Relaxed structures from a DFT study of the C11b MoSi2(110) / 7.1 S atoms per nm² / C11b MoSi2(110) junction

They can include metastable forms and reference structures, such as a clean host or a free molecule. Learned potentials proposed many of the starting structures, and made any amorphous part.

One of the parted halves (Mo20S2Si40), relaxed in r2SCAN with the first 24 atoms held:
62
Lattice="9.0347 0 0 4.4961 7.8366 0 0 0 37" pbc="T T F"
Si 1.114 0.645 6.5
Si 5.632 0.645 6.5
Mo 3.383 1.959 6.5
Mo 7.9 1.959 6.5
Si 5.651 3.273 6.5
Si 10.168 3.273 6.5
Si 3.362 4.564 6.5
Si 7.88 4.564 6.5
Mo 5.631 5.877 6.5
Mo 10.148 5.877 6.5
Si 7.899 7.191 6.5
Si 12.417 7.191 6.5
Mo 0 0 8.764
Mo 4.517 0 8.764
Si 2.268 1.314 8.764
Si 6.786 1.314 8.764
Si 4.497 2.604 8.764
Si 9.014 2.604 8.764
Mo 2.248 3.918 8.764
Mo 6.765 3.918 8.764
Si 4.516 5.232 8.764
Si 9.034 5.232 8.764
Si 6.745 6.523 8.764
Si 11.262 6.523 8.764
Si 1.113 0.645 11.029
Si 5.641 0.651 11.033
Mo 3.382 1.959 11.014
Mo 7.9 1.959 11.018
Si 5.653 3.274 11.029
Si 10.159 3.267 11.033
Si 3.372 4.569 11.033
Si 7.878 4.563 11.029
Mo 5.631 5.878 11.018
Mo 10.148 5.878 11.014
Si 7.889 7.186 11.033
Si 12.418 7.192 11.029
Mo 0 0 13.291
Mo 4.517 0 13.265
Si 2.278 1.32 13.262
Si 6.79 1.317 13.341
Si 4.487 2.599 13.262
Si 9.01 2.602 13.341
Mo 2.248 3.919 13.265
Mo 6.765 3.919 13.292
Si 4.521 5.235 13.341
Si 9.044 5.238 13.262
Si 6.74 6.52 13.341
Si 11.252 6.517 13.262
Mo 3.382 1.959 15.43
Mo 10.148 5.878 15.43
Si 1.197 0.694 15.476
Mo 7.9 1.96 15.508
Si 5.568 3.225 15.476
Si 7.963 4.612 15.476
Mo 5.63 5.878 15.508
Si 12.333 7.143 15.476
Si 5.601 0.628 15.584
Si 10.199 3.291 15.584
Si 3.331 4.546 15.584
Si 7.929 7.209 15.584
S 9.034 0.001 17.226
S 6.765 3.919 17.226

One of the parted halves (Mo20S3Si40), relaxed in r2SCAN with the first 24 atoms held:
63
Lattice="9.0347 0 0 4.4961 7.8366 0 0 0 37" pbc="T T F"
Si 1.251 0.399 26.464
Si 5.769 0.399 26.464
Mo 3.52 1.713 26.464
Mo 8.037 1.713 26.464
Si 5.788 3.027 26.464
Si 10.306 3.027 26.464
Si 3.499 4.318 26.464
Si 8.017 4.318 26.464
Mo 5.768 5.631 26.464
Mo 10.285 5.631 26.464
Si 8.036 6.945 26.464
Si 12.554 6.945 26.464
Si 2.405 1.068 28.728
Si 6.923 1.068 28.728
Si 4.634 2.358 28.728
Si 9.151 2.358 28.728
Mo 2.385 3.672 28.728
Mo 6.902 3.672 28.728
Si 4.654 4.986 28.728
Si 9.171 4.986 28.728
Si 6.882 6.277 28.728
Si 11.399 6.277 28.728
Mo 4.633 7.591 28.728
Mo 9.15 7.591 28.728
S 3.517 1.723 17.991
S 8.059 1.676 17.961
S 10.279 5.634 17.991
Si 4.698 5.014 19.623
Si 6.833 6.251 19.622
Si 2.335 0.999 19.742
Si 6.843 1.024 19.721
Si 4.701 2.43 19.743
Si 9.229 2.405 19.723
Mo 2.392 3.676 19.73
Si 9.075 4.962 19.743
Si 11.494 6.302 19.742
Mo 9.142 7.586 19.73
Mo 6.914 3.651 19.793
Mo 4.618 7.615 19.791
Si 5.743 0.383 21.934
Mo 3.52 1.713 21.938
Mo 8.037 1.712 21.927
Si 10.332 3.041 21.934
Si 3.506 4.321 21.885
Mo 10.285 5.63 21.937
Si 8.029 6.941 21.885
Si 1.244 0.387 21.956
Si 5.796 3.039 21.958
Si 8.002 4.317 21.957
Mo 5.768 5.63 21.967
Si 12.568 6.945 21.956
Si 2.406 1.066 24.198
Si 6.918 1.065 24.196
Si 4.633 2.359 24.198
Si 9.156 2.361 24.196
Mo 2.385 3.672 24.209
Mo 6.905 3.668 24.212
Si 4.646 4.981 24.195
Si 9.17 4.987 24.198
Si 6.89 6.28 24.195
Si 11.4 6.275 24.198
Mo 4.631 7.594 24.211
Mo 9.15 7.59 24.209

One of the parted halves (Mo20S3Si40), relaxed in r2SCAN with the first 24 atoms held:
63
Lattice="9.0347 0 0 4.4961 7.8366 0 0 0 37" pbc="T T F"
Si 1.114 0.645 6.5
Si 5.632 0.645 6.5
Mo 3.383 1.959 6.5
Mo 7.9 1.959 6.5
Si 5.651 3.273 6.5
Si 10.168 3.273 6.5
Si 3.362 4.564 6.5
Si 7.88 4.564 6.5
Mo 5.631 5.877 6.5
Mo 10.148 5.877 6.5
Si 7.899 7.191 6.5
Si 12.417 7.191 6.5
Mo 0 0 8.764
Mo 4.517 0 8.764
Si 2.268 1.314 8.764
Si 6.786 1.314 8.764
Si 4.497 2.604 8.764
Si 9.014 2.604 8.764
Mo 2.248 3.918 8.764
Mo 6.765 3.918 8.764
Si 4.516 5.232 8.764
Si 9.034 5.232 8.764
Si 6.745 6.523 8.764
Si 11.262 6.523 8.764
Si 1.119 0.648 11.031
Si 5.631 0.647 11.03
Mo 3.383 1.96 11.019
Mo 7.902 1.956 11.016
Si 5.644 3.269 11.033
Si 10.168 3.275 11.03
Si 3.363 4.563 11.03
Si 7.887 4.568 11.033
Mo 5.629 5.882 11.016
Mo 10.148 5.878 11.019
Si 7.9 7.19 11.03
Si 12.412 7.189 11.031
Mo 0 0 13.301
Mo 4.518 0.001 13.29
Si 2.295 1.329 13.294
Si 6.794 1.327 13.271
Si 4.504 2.609 13.343
Si 9 2.605 13.271
Mo 2.248 3.919 13.29
Mo 6.766 3.919 13.26
Si 4.531 5.233 13.271
Si 9.028 5.229 13.343
Si 6.738 6.511 13.271
Si 11.237 6.508 13.293
Mo 7.913 1.938 15.435
Mo 5.617 5.902 15.436
Si 1.193 0.692 15.506
Si 5.7 0.717 15.485
Mo 3.391 1.965 15.498
Si 10.074 3.25 15.485
Si 3.457 4.589 15.486
Mo 10.141 5.874 15.498
Si 7.831 7.122 15.486
Si 12.338 7.147 15.505
Si 5.698 3.302 15.605
Si 7.832 4.538 15.605
S 4.518 0.001 17.237
S 2.248 3.918 17.238
S 4.504 7.823 17.268

One of the parted halves (Mo20SSi40), relaxed in r2SCAN with the first 24 atoms held:
61
Lattice="9.0347 0 0 4.4961 7.8366 0 0 0 37" pbc="T T F"
Si 1.114 0.645 6.5
Si 5.632 0.645 6.5
Mo 3.383 1.959 6.5
Mo 7.9 1.959 6.5
Si 5.651 3.273 6.5
Si 10.168 3.273 6.5
Si 3.362 4.564 6.5
Si 7.88 4.564 6.5
Mo 5.631 5.877 6.5
Mo 10.148 5.877 6.5
Si 7.899 7.191 6.5
Si 12.417 7.191 6.5
Mo 0 0 8.764
Mo 4.517 0 8.764
Si 2.268 1.314 8.764
Si 6.786 1.314 8.764
Si 4.497 2.604 8.764
Si 9.014 2.604 8.764
Mo 2.248 3.918 8.764
Mo 6.765 3.918 8.764
Si 4.516 5.232 8.764
Si 9.034 5.232 8.764
Si 6.745 6.523 8.764
Si 11.262 6.523 8.764
Si 1.114 0.645 11.03
Si 5.639 0.651 11.031
Mo 3.382 1.958 11.015
Mo 7.905 1.951 11.02
Si 5.647 3.27 11.026
Si 10.16 3.269 11.031
Si 3.371 4.567 11.031
Si 7.884 4.566 11.026
Mo 5.626 5.885 11.02
Mo 10.15 5.878 11.015
Si 7.892 7.185 11.031
Si 12.417 7.191 11.03
Mo 6.766 3.918 13.246
Mo 0 0 13.324
Mo 4.518 0 13.266
Si 2.288 1.325 13.266
Si 6.786 1.324 13.328
Si 4.504 2.608 13.296
Si 9.006 2.61 13.328
Mo 2.249 3.918 13.266
Si 4.525 5.226 13.328
Si 9.028 5.228 13.296
Si 6.746 6.512 13.328
Si 11.244 6.511 13.266
Mo 3.398 1.967 15.437
Mo 10.135 5.869 15.437
Si 1.23 0.712 15.492
Mo 7.898 1.963 15.491
Si 5.663 3.279 15.51
Si 7.869 4.557 15.51
Mo 5.634 5.873 15.491
Si 12.302 7.124 15.491
Si 5.607 0.64 15.568
Si 10.186 3.292 15.568
Si 3.346 4.544 15.568
Si 7.925 7.196 15.568
S 9.033 0.001 17.213

One of the parted halves (Mo20S4Si40), relaxed in r2SCAN with the first 24 atoms held:
64
Lattice="9.0347 0 0 4.4961 7.8366 0 0 0 37" pbc="T T F"
Si 1.251 0.399 26.464
Si 5.769 0.399 26.464
Mo 3.52 1.713 26.464
Mo 8.037 1.713 26.464
Si 5.788 3.027 26.464
Si 10.306 3.027 26.464
Si 3.499 4.318 26.464
Si 8.017 4.318 26.464
Mo 5.768 5.631 26.464
Mo 10.285 5.631 26.464
Si 8.036 6.945 26.464
Si 12.554 6.945 26.464
Si 2.405 1.068 28.728
Si 6.923 1.068 28.728
Si 4.634 2.358 28.728
Si 9.151 2.358 28.728
Mo 2.385 3.672 28.728
Mo 6.902 3.672 28.728
Si 4.654 4.986 28.728
Si 9.171 4.986 28.728
Si 6.882 6.277 28.728
Si 11.399 6.277 28.728
Mo 4.633 7.591 28.728
Mo 9.15 7.591 28.728
S 3.518 1.717 17.964
S 8.03 1.726 17.965
S 5.759 5.648 17.966
S 10.286 5.629 17.965
Si 2.335 1.028 19.731
Si 6.852 1.028 19.731
Si 4.703 2.399 19.731
Si 9.22 2.4 19.731
Mo 2.384 3.673 19.74
Mo 6.902 3.672 19.739
Si 4.582 4.946 19.731
Si 9.1 4.946 19.731
Si 6.951 6.318 19.732
Si 11.469 6.319 19.732
Mo 4.633 7.59 19.74
Mo 9.149 7.591 19.739
Si 1.235 0.392 21.944
Si 5.752 0.391 21.943
Mo 3.52 1.714 21.924
Mo 8.036 1.715 21.924
Si 5.803 3.037 21.943
Si 10.321 3.037 21.943
Si 3.483 4.31 21.943
Si 8 4.31 21.944
Mo 5.767 5.633 21.924
Mo 10.284 5.633 21.924
Si 8.051 6.955 21.944
Si 12.568 6.956 21.943
Si 2.405 1.068 24.203
Si 6.922 1.068 24.203
Si 4.634 2.359 24.203
Si 9.152 2.359 24.203
Mo 2.385 3.672 24.2
Mo 6.902 3.672 24.2
Si 4.653 4.986 24.203
Si 9.17 4.986 24.203
Si 6.882 6.277 24.203
Si 11.4 6.277 24.203
Mo 4.633 7.591 24.2
Mo 9.151 7.591 24.2

One of the parted halves (Mo20S2Si40), relaxed in r2SCAN with the first 24 atoms held:
62
Lattice="9.0347 0 0 4.4961 7.8366 0 0 0 37" pbc="T T F"
Si 1.114 0.645 6.5
Si 5.632 0.645 6.5
Mo 3.383 1.959 6.5
Mo 7.9 1.959 6.5
Si 5.651 3.273 6.5
Si 10.168 3.273 6.5
Si 3.362 4.564 6.5
Si 7.88 4.564 6.5
Mo 5.631 5.877 6.5
Mo 10.148 5.877 6.5
Si 7.899 7.191 6.5
Si 12.417 7.191 6.5
Mo 0 0 8.764
Mo 4.517 0 8.764
Si 2.268 1.314 8.764
Si 6.786 1.314 8.764
Si 4.497 2.604 8.764
Si 9.014 2.604 8.764
Mo 2.248 3.918 8.764
Mo 6.765 3.918 8.764
Si 4.516 5.232 8.764
Si 9.034 5.232 8.764
Si 6.745 6.523 8.764
Si 11.262 6.523 8.764
Si 5.63 0.645 11.029
Si 1.124 0.652 11.033
Mo 3.382 1.96 11.018
Mo 7.9 1.96 11.014
Si 5.641 3.268 11.033
Si 10.17 3.274 11.029
Si 3.36 4.563 11.029
Si 7.889 4.57 11.033
Mo 5.63 5.878 11.014
Mo 10.148 5.878 11.018
Si 7.9 7.193 11.029
Si 12.406 7.186 11.033
Mo 4.516 0.001 13.292
Mo 9.034 0.001 13.265
Si 2.272 1.318 13.341
Si 6.795 1.321 13.262
Si 4.492 2.603 13.341
Si 9.004 2.6 13.262
Mo 6.765 3.919 13.265
Mo 11.282 3.92 13.292
Si 4.526 5.239 13.262
Si 9.037 5.236 13.341
Si 6.734 6.518 13.263
Si 11.257 6.522 13.341
Mo 7.899 1.96 15.43
Mo 5.63 5.878 15.43
Si 5.714 0.695 15.476
Mo 3.382 1.961 15.508
Si 10.084 3.226 15.476
Si 3.445 4.613 15.476
Mo 10.148 5.878 15.509
Si 7.815 7.144 15.476
Si 1.083 0.629 15.584
Si 5.681 3.292 15.584
Si 7.849 4.547 15.584
Si 12.446 7.21 15.584
S 4.514 0.006 17.226
S 11.278 3.925 17.226

One of the parted halves (Mo20S3Si40), relaxed in r2SCAN with the first 24 atoms held:
63
Lattice="9.0347 0 0 4.4961 7.8366 0 0 0 37" pbc="T T F"
Si 1.251 0.399 26.464
Si 5.769 0.399 26.464
Mo 3.52 1.713 26.464
Mo 8.037 1.713 26.464
Si 5.788 3.027 26.464
Si 10.306 3.027 26.464
Si 3.499 4.318 26.464
Si 8.017 4.318 26.464
Mo 5.768 5.631 26.464
Mo 10.285 5.631 26.464
Si 8.036 6.945 26.464
Si 12.554 6.945 26.464
Si 2.405 1.068 28.728
Si 6.923 1.068 28.728
Si 4.634 2.358 28.728
Si 9.151 2.358 28.728
Mo 2.385 3.672 28.728
Mo 6.902 3.672 28.728
Si 4.654 4.986 28.728
Si 9.171 4.986 28.728
Si 6.882 6.277 28.728
Si 11.399 6.277 28.728
Mo 4.633 7.591 28.728
Mo 9.15 7.591 28.728
S 3.511 1.726 17.99
S 5.779 5.612 17.961
S 10.283 5.638 17.991
Si 6.969 1.096 19.622
Si 9.104 2.332 19.622
Si 2.309 1.045 19.744
Si 4.728 2.384 19.741
Mo 2.377 3.668 19.73
Si 4.573 4.941 19.723
Si 9.102 4.915 19.741
Si 6.96 6.323 19.722
Si 11.467 6.348 19.744
Mo 9.158 7.595 19.73
Mo 6.888 3.697 19.791
Mo 4.646 7.568 19.793
Si 5.775 0.403 21.885
Mo 3.52 1.713 21.938
Si 10.299 3.023 21.885
Si 3.473 4.302 21.934
Mo 5.768 5.631 21.927
Mo 10.285 5.631 21.938
Si 8.062 6.96 21.934
Si 1.237 0.399 21.957
Mo 8.038 1.713 21.967
Si 5.802 3.027 21.956
Si 8.009 4.305 21.956
Si 12.561 6.958 21.957
Si 2.405 1.069 24.198
Si 6.915 1.063 24.195
Si 4.635 2.357 24.198
Si 9.159 2.363 24.195
Mo 2.385 3.672 24.209
Mo 6.9 3.676 24.211
Si 4.649 4.983 24.197
Si 9.172 4.984 24.198
Si 6.886 6.279 24.196
Si 11.399 6.278 24.198
Mo 4.635 7.586 24.212
Mo 9.151 7.59 24.209

One of the parted halves (Mo20S3Si40), relaxed in r2SCAN with the first 24 atoms held:
63
Lattice="9.0347 0 0 4.4961 7.8366 0 0 0 37" pbc="T T F"
Si 1.114 0.645 6.5
Si 5.632 0.645 6.5
Mo 3.383 1.959 6.5
Mo 7.9 1.959 6.5
Si 5.651 3.273 6.5
Si 10.168 3.273 6.5
Si 3.362 4.564 6.5
Si 7.88 4.564 6.5
Mo 5.631 5.877 6.5
Mo 10.148 5.877 6.5
Si 7.899 7.191 6.5
Si 12.417 7.191 6.5
Mo 0 0 8.764
Mo 4.517 0 8.764
Si 2.268 1.314 8.764
Si 6.786 1.314 8.764
Si 4.497 2.604 8.764
Si 9.014 2.604 8.764
Mo 2.248 3.918 8.764
Mo 6.765 3.918 8.764
Si 4.516 5.232 8.764
Si 9.034 5.232 8.764
Si 6.745 6.523 8.764
Si 11.262 6.523 8.764
Si 1.114 0.645 11.029
Si 5.636 0.646 11.032
Mo 3.385 1.954 11.016
Mo 7.901 1.958 11.018
Si 5.651 3.273 11.03
Si 10.161 3.267 11.033
Si 3.37 4.567 11.033
Si 7.88 4.561 11.03
Mo 5.631 5.876 11.018
Mo 10.146 5.88 11.016
Si 7.895 7.187 11.031
Si 12.418 7.188 11.029
Si 2.276 1.324 13.27
Si 6.812 1.326 13.293
Si 4.483 2.602 13.271
Si 9.021 2.606 13.343
Mo 2.248 3.916 13.26
Mo 6.766 3.915 13.29
Si 4.51 5.226 13.342
Si 9.048 5.23 13.271
Si 6.719 6.505 13.294
Si 11.255 6.508 13.27
Mo 4.497 7.834 13.29
Mo 9.014 7.834 13.3
Mo 3.395 1.935 15.435
Mo 10.134 5.899 15.435
Si 1.182 0.714 15.485
Si 5.71 0.689 15.504
Mo 7.907 1.961 15.498
Si 5.555 3.246 15.486
Si 7.974 4.587 15.485
Mo 5.621 5.872 15.498
Si 7.819 7.144 15.507
Si 12.347 7.12 15.486
Si 10.215 3.299 15.605
Si 3.314 4.536 15.605
S 6.766 3.913 17.238
S 4.499 7.833 17.237
S 9.02 7.825 17.266

One of the parted halves (Mo20S2Si40), relaxed in r2SCAN with the first 24 atoms held:
62
Lattice="9.0347 0 0 4.4961 7.8366 0 0 0 37" pbc="T T F"
Si 1.251 0.399 26.464
Si 5.769 0.399 26.464
Mo 3.52 1.713 26.464
Mo 8.037 1.713 26.464
Si 5.788 3.027 26.464
Si 10.306 3.027 26.464
Si 3.499 4.318 26.464
Si 8.017 4.318 26.464
Mo 5.768 5.631 26.464
Mo 10.285 5.631 26.464
Si 8.036 6.945 26.464
Si 12.554 6.945 26.464
Si 2.405 1.068 28.728
Si 6.923 1.068 28.728
Si 4.634 2.358 28.728
Si 9.151 2.358 28.728
Mo 2.385 3.672 28.728
Mo 6.902 3.672 28.728
Si 4.654 4.986 28.728
Si 9.171 4.986 28.728
Si 6.882 6.277 28.728
Si 11.399 6.277 28.728
Mo 4.633 7.591 28.728
Mo 9.15 7.591 28.728
S 3.514 1.722 18.002
S 10.282 5.635 18.002
Si 6.951 1.089 19.644
Si 9.119 2.344 19.644
Si 4.681 5.007 19.644
Si 6.849 6.262 19.644
Mo 2.383 3.676 19.72
Mo 9.149 7.594 19.719
Si 2.32 1.024 19.752
Si 4.715 2.41 19.752
Mo 6.9 3.675 19.798
Si 9.086 4.941 19.752
Si 11.48 6.328 19.753
Mo 4.631 7.594 19.799
Si 5.763 0.399 21.887
Mo 3.519 1.715 21.936
Si 10.309 3.032 21.887
Si 3.494 4.317 21.887
Mo 10.284 5.634 21.936
Si 8.039 6.95 21.887
Si 1.24 0.397 21.965
Mo 8.036 1.716 21.963
Si 5.797 3.036 21.966
Si 8.005 4.315 21.965
Mo 5.766 5.634 21.963
Si 12.562 6.954 21.965
Si 2.406 1.07 24.199
Si 6.913 1.063 24.195
Si 4.632 2.358 24.199
Si 9.161 2.365 24.195
Mo 2.384 3.673 24.209
Mo 6.902 3.673 24.214
Si 4.643 4.981 24.195
Si 9.172 4.988 24.199
Si 6.891 6.283 24.195
Si 11.397 6.277 24.199
Mo 4.633 7.591 24.214
Mo 9.15 7.591 24.209

One of the parted halves (Mo20SSi40), relaxed in r2SCAN with the first 24 atoms held:
61
Lattice="9.0347 0 0 4.4961 7.8366 0 0 0 37" pbc="T T F"
Si 1.114 0.645 6.5
Si 5.632 0.645 6.5
Mo 3.383 1.959 6.5
Mo 7.9 1.959 6.5
Si 5.651 3.273 6.5
Si 10.168 3.273 6.5
Si 3.362 4.564 6.5
Si 7.88 4.564 6.5
Mo 5.631 5.877 6.5
Mo 10.148 5.877 6.5
Si 7.899 7.191 6.5
Si 12.417 7.191 6.5
Mo 0 0 8.764
Mo 4.517 0 8.764
Si 2.268 1.314 8.764
Si 6.786 1.314 8.764
Si 4.497 2.604 8.764
Si 9.014 2.604 8.764
Mo 2.248 3.918 8.764
Mo 6.765 3.918 8.764
Si 4.516 5.232 8.764
Si 9.034 5.232 8.764
Si 6.745 6.523 8.764
Si 11.262 6.523 8.764
Si 5.63 0.646 11.031
Si 1.121 0.652 11.031
Mo 3.386 1.952 11.019
Mo 7.898 1.959 11.015
Si 5.642 3.271 11.031
Si 10.163 3.271 11.026
Si 3.366 4.567 11.026
Si 7.888 4.568 11.031
Mo 5.631 5.879 11.015
Mo 10.143 5.886 11.02
Si 7.899 7.192 11.03
Si 12.409 7.186 11.031
Mo 11.282 3.92 13.246
Mo 4.516 0.001 13.323
Mo 9.033 0.002 13.266
Si 2.266 1.326 13.328
Si 6.804 1.326 13.266
Si 4.487 2.612 13.328
Si 9.019 2.61 13.297
Mo 6.764 3.92 13.266
Si 4.509 5.23 13.297
Si 9.041 5.228 13.328
Si 6.724 6.513 13.266
Si 11.262 6.514 13.328
Mo 7.913 1.969 15.438
Mo 5.615 5.871 15.438
Si 5.746 0.714 15.491
Mo 3.379 1.964 15.491
Si 10.179 3.282 15.51
Si 3.349 4.558 15.51
Mo 10.148 5.877 15.491
Si 7.782 7.126 15.491
Si 1.088 0.642 15.568
Si 5.667 3.294 15.568
Si 7.862 4.546 15.568
Si 12.44 7.198 15.568
S 4.517 0.001 17.211

One of the parted halves (Mo20S4Si40), relaxed in r2SCAN with the first 24 atoms held:
64
Lattice="9.0347 0 0 4.4961 7.8366 0 0 0 37" pbc="T T F"
Si 1.251 0.399 26.464
Si 5.769 0.399 26.464
Mo 3.52 1.713 26.464
Mo 8.037 1.713 26.464
Si 5.788 3.027 26.464
Si 10.306 3.027 26.464
Si 3.499 4.318 26.464
Si 8.017 4.318 26.464
Mo 5.768 5.631 26.464
Mo 10.285 5.631 26.464
Si 8.036 6.945 26.464
Si 12.554 6.945 26.464
Si 2.405 1.068 28.728
Si 6.923 1.068 28.728
Si 4.634 2.358 28.728
Si 9.151 2.358 28.728
Mo 2.385 3.672 28.728
Mo 6.902 3.672 28.728
Si 4.654 4.986 28.728
Si 9.171 4.986 28.728
Si 6.882 6.277 28.728
Si 11.399 6.277 28.728
Mo 4.633 7.591 28.728
Mo 9.15 7.591 28.728
S 3.509 1.732 17.965
S 8.041 1.707 17.964
S 5.768 5.631 17.966
S 10.272 5.652 17.965
Si 2.335 1.027 19.732
Si 6.853 1.027 19.731
Si 4.704 2.398 19.731
Si 9.22 2.399 19.731
Mo 2.385 3.67 19.739
Mo 6.901 3.673 19.739
Si 4.582 4.946 19.732
Si 9.101 4.945 19.731
Si 6.952 6.318 19.732
Si 11.468 6.317 19.731
Mo 4.632 7.59 19.74
Mo 9.15 7.59 19.739
Si 1.235 0.391 21.944
Si 5.752 0.391 21.943
Mo 3.519 1.714 21.924
Mo 8.037 1.714 21.924
Si 5.803 3.037 21.943
Si 10.32 3.037 21.943
Si 3.483 4.309 21.944
Si 8 4.31 21.944
Mo 5.767 5.632 21.924
Mo 10.284 5.632 21.924
Si 8.051 6.955 21.944
Si 12.568 6.955 21.943
Si 2.405 1.068 24.203
Si 6.922 1.068 24.203
Si 4.634 2.359 24.203
Si 9.152 2.359 24.203
Mo 2.385 3.672 24.2
Mo 6.902 3.672 24.2
Si 4.653 4.986 24.203
Si 9.17 4.986 24.203
Si 6.882 6.277 24.203
Si 11.4 6.277 24.203
Mo 4.633 7.591 24.2
Mo 9.15 7.591 24.2
